Relaxed structures from a DFT study of these cases:
- tetrakis(dimethylamido)hafnium adsorbed on a full inhibitor layer of pyridine (bound by pyridine → C5H4N* + ½ H2; 4.5 per nm²) on bare TiN(100)
- the reaction [C5H4N]* + Hf(NMe2)4 → NMe2* + [C5H4N]Hf(NMe2)3* (Hf(NMe2)4 = tetrakis(dimethylamido)hafnium) at a full inhibitor layer of pyridine (bound by pyridine → C5H4N* + ½ H2; 4.5 per nm²) on bare TiN(100)
- tetrakis(dimethylamido)hafnium adsorbed on a full inhibitor layer of pyridine (bound by pyridine → C5H4N* + ½ H2; 4.5 per nm²), less one molecule per cell, on bare TiN(100)
- the reaction Hf(NMe2)4 → C8H23HfN4* + H* (by C-H scission, on the surface's metal atoms; Hf(NMe2)4 = tetrakis(dimethylamido)hafnium) at a full inhibitor layer of pyridine (bound by pyridine → C5H4N* + ½ H2; 4.5 per nm²), less one molecule per cell, on bare TiN(100)
- the reaction [C5H4N]* + Hf(NMe2)4 → NMe2* + [C5H4N]Hf(NMe2)3* (Hf(NMe2)4 = tetrakis(dimethylamido)hafnium) at a full inhibitor layer of pyridine (bound by pyridine → C5H4N* + ½ H2; 4.5 per nm²), less one molecule per cell, on bare TiN(100)

They can include metastable forms and reference structures, such as a clean host or a free molecule. Learned potentials proposed many of the starting structures, and made any amorphous part.

A slab (C43H52HfN91Ti80), relaxed in r2SCAN+rVV10 with the first 80 atoms held:
267
Lattice="13.3585 0 0 0 13.3585 0 0 0 30" pbc="T T F"
N 0 0 6
N 6.679 0 6
Ti 4.676 0.668 6
Ti 11.355 0.668 6
N 2.672 1.336 6
N 9.351 1.336 6
Ti 0.668 2.004 6
Ti 7.347 2.004 6
N 5.343 2.672 6
N 12.023 2.672 6
Ti 3.34 3.34 6
Ti 10.019 3.34 6
N 1.336 4.008 6
N 8.015 4.008 6
Ti 6.011 4.676 6
Ti 12.691 4.676 6
N 4.008 5.343 6
N 10.687 5.343 6
Ti 2.004 6.011 6
Ti 8.683 6.011 6
N 0 6.679 6
N 6.679 6.679 6
Ti 4.676 7.347 6
Ti 11.355 7.347 6
N 2.672 8.015 6
N 9.351 8.015 6
Ti 0.668 8.683 6
Ti 7.347 8.683 6
N 5.343 9.351 6
N 12.023 9.351 6
Ti 3.34 10.019 6
Ti 10.019 10.019 6
N 1.336 10.687 6
N 8.015 10.687 6
Ti 6.011 11.355 6
Ti 12.691 11.355 6
N 4.008 12.023 6
N 10.687 12.023 6
Ti 2.004 12.691 6
Ti 8.683 12.691 6
Ti 0 0 8.112
Ti 6.679 0 8.112
N 4.676 0.668 8.112
N 11.355 0.668 8.112
Ti 2.672 1.336 8.112
Ti 9.351 1.336 8.112
N 0.668 2.004 8.112
N 7.347 2.004 8.112
Ti 5.343 2.672 8.112
Ti 12.023 2.672 8.112
N 3.34 3.34 8.112
N 10.019 3.34 8.112
Ti 1.336 4.008 8.112
Ti 8.015 4.008 8.112
N 6.011 4.676 8.112
N 12.691 4.676 8.112
Ti 4.008 5.343 8.112
Ti 10.687 5.343 8.112
N 2.004 6.011 8.112
N 8.683 6.011 8.112
Ti 0 6.679 8.112
Ti 6.679 6.679 8.112
N 4.676 7.347 8.112
N 11.355 7.347 8.112
Ti 2.672 8.015 8.112
Ti 9.351 8.015 8.112
N 0.668 8.683 8.112
N 7.347 8.683 8.112
Ti 5.343 9.351 8.112
Ti 12.023 9.351 8.112
N 3.34 10.019 8.112
N 10.019 10.019 8.112
Ti 1.336 10.687 8.112
Ti 8.015 10.687 8.112
N 6.011 11.355 8.112
N 12.691 11.355 8.112
Ti 4.008 12.023 8.112
Ti 10.687 12.023 8.112
N 2.004 12.691 8.112
N 8.683 12.691 8.112
Ti 4.675 0.653 10.238
Ti 11.372 0.678 10.223
N 9.348 1.336 10.248
Ti 0.665 1.999 10.249
Ti 7.327 2.001 10.227
N 5.336 2.665 10.246
N 12.026 2.683 10.244
Ti 10.02 3.354 10.233
N 8.025 4.018 10.244
Ti 6.035 4.668 10.222
Ti 12.708 4.671 10.226
N 4.004 5.328 10.248
Ti 1.981 6.008 10.229
Ti 8.67 6.047 10.24
N -0.001 6.679 10.24
N 6.681 6.678 10.243
Ti 4.687 7.338 10.23
N 2.668 8.008 10.246
Ti 0.637 8.676 10.224
Ti 7.368 8.692 10.245
N 12.02 9.356 10.203
Ti 3.324 10.012 10.229
Ti 12.663 11.325 10.234
Ti 6.018 11.376 10.246
N 4 12.015 10.245
N 10.68 12.033 10.244
Ti 1.99 12.711 10.241
Ti 8.672 12.666 10.235
N 6.68 0.001 10.256
N 2.67 1.323 10.264
Ti 3.329 3.298 10.253
N 1.339 3.995 10.256
N 10.693 5.369 10.261
Ti 11.375 7.406 10.252
N 9.364 8.033 10.27
N 5.345 9.354 10.251
Ti 10.046 10.02 10.274
N 1.327 10.686 10.254
N 8.021 10.684 10.264
N 13.351 13.352 10.257
N 4.679 0.655 12.24
Ti 9.358 1.354 12.233
Ti 4.002 5.331 12.232
Ti 10.685 5.353 12.244
N 0.664 8.663 12.211
Ti 5.332 9.337 12.24
N 12.663 11.362 12.233
N 11.332 0.73 12.255
N 0.679 1.96 12.319
N 7.386 2.039 12.271
Ti 8.031 4.024 12.348
N 5.985 4.643 12.271
N 12.686 4.729 12.273
N 2.035 5.957 12.266
N 8.728 6.05 12.29
Ti 2.697 8.004 12.343
N 7.308 8.655 12.267
N 10.074 10.041 12.337
Ti 1.312 10.678 12.324
Ti 4.001 11.983 12.348
N 1.946 12.655 12.299
Ti 6.684 0.03 12.441
Ti 13.32 0.022 12.378
Ti 5.342 2.671 12.358
Ti 12.003 2.711 12.406
N 3.339 3.323 12.448
N 10.023 3.365 12.419
Ti 1.344 3.962 12.377
Ti 0.007 6.687 12.405
Ti 6.67 6.662 12.406
N 4.676 7.33 12.408
N 11.382 7.375 12.442
Ti 9.395 8.071 12.395
N 3.325 10.005 12.403
Ti 7.968 10.701 12.43
N 6.006 11.349 12.423
Ti 10.67 12.006 12.396
N 8.678 12.704 12.407
Ti 2.692 1.282 12.464
Ti 12.247 9.418 12.973
H 0.391 10.184 13.859
N 5.713 2.074 14.418
C 12.691 3.18 14.444
N 7.744 4.716 14.417
C 6.976 5.856 14.448
C 0.844 7.032 14.414
N 2.082 7.626 14.379
C 8.141 9.868 14.443
N 3.653 12.516 14.396
C 11.324 12.506 14.428
N 12.547 13.126 14.429
C 3.115 0.412 14.516
C 6.428 0.903 14.477
N 0.63 3.637 14.451
N 8.863 8.702 14.472
H 11.236 10.027 14.793
H 11.373 8.284 15.143
C 11.957 9.203 15.067
H 4.364 10.776 15.242
H 8.804 3.258 15.418
H 4.833 3.677 15.371
H 3.782 8.258 15.361
H 0.681 0.714 15.479
C 5.399 2.761 15.519
H 2.295 4.216 15.518
C 8.197 4.151 15.539
C 2.805 7.8 15.491
C 3.944 11.755 15.457
C 13.082 0.22 15.566
C 1.272 3.858 15.599
H 9.6 7.116 15.57
C 9.062 8.059 15.626
C 7.54 10.299 15.63
H 6.89 11.165 15.599
C 10.655 12.371 15.646
C 6.903 0.516 15.735
H 11.009 2.722 15.688
C 12.038 3.067 15.673
H 12.756 6.142 15.697
C 6.567 6.316 15.703
C 0.358 6.643 15.659
H 0.158 11.28 15.69
H 9.689 11.876 15.658
C 2.939 0.881 15.823
H 5.934 7.197 15.756
H 7.543 13.004 15.809
H 2.554 1.881 15.972
H 1.284 9.945 15.979
N 12.587 9.475 16.307
C 0.343 10.406 16.308
C 2.349 7.42 16.741
C 12.462 0.075 16.795
C 5.782 2.353 16.784
C 0.679 3.668 16.839
C 7.88 4.639 16.797
C 1.084 6.842 16.824
C 8.585 8.523 16.841
C 7.777 9.652 16.837
C 3.737 12.181 16.754
C 11.218 12.823 16.835
C 3.231 0.104 16.935
C 6.576 1.221 16.888
C 12.702 3.299 16.873
C 7.012 5.719 16.877
H 11.418 6.583 17.034
H 0.517 10.806 17.328
H 5.494 2.936 17.65
H 2.964 7.575 17.617
H 3.987 11.538 17.588
H 12.949 0.447 17.689
H 1.249 3.848 17.742
H 8.266 4.146 17.68
H 8.801 7.975 17.748
H 12.191 3.162 17.82
H 6.706 6.107 17.844
H 0.696 6.515 17.785
H 7.337 10.02 17.759
H 10.695 12.699 17.774
H 3.075 0.497 17.935
H 6.938 0.888 17.856
H 9.996 6.138 17.978
C 11.064 6.398 18.049
H 2.298 9.972 18.133
Hf 12.423 9.161 18.328
H 11.586 5.504 18.425
N 11.282 7.553 18.89
H 9.53 9.844 19
H 9.563 11.609 19.082
C 2.133 9.735 19.183
N 0.814 9.192 19.401
N 11.434 10.629 19.381
H 2.916 9.024 19.491
C 9.996 10.688 19.508
H 2.297 10.654 19.772
H 11.744 12.693 19.77
H 13.15 11.644 20.032
H 9.595 7.161 20.096
C 12.063 11.697 20.123
C 10.675 7.365 20.188
H 9.689 10.659 20.567
H 11.113 6.513 20.732
H 10.789 8.259 20.805
C 0.687 8.738 20.774
H 1.401 7.931 21.002
H 13.043 8.354 20.975
H 11.809 11.65 21.195
H 0.878 9.554 21.489
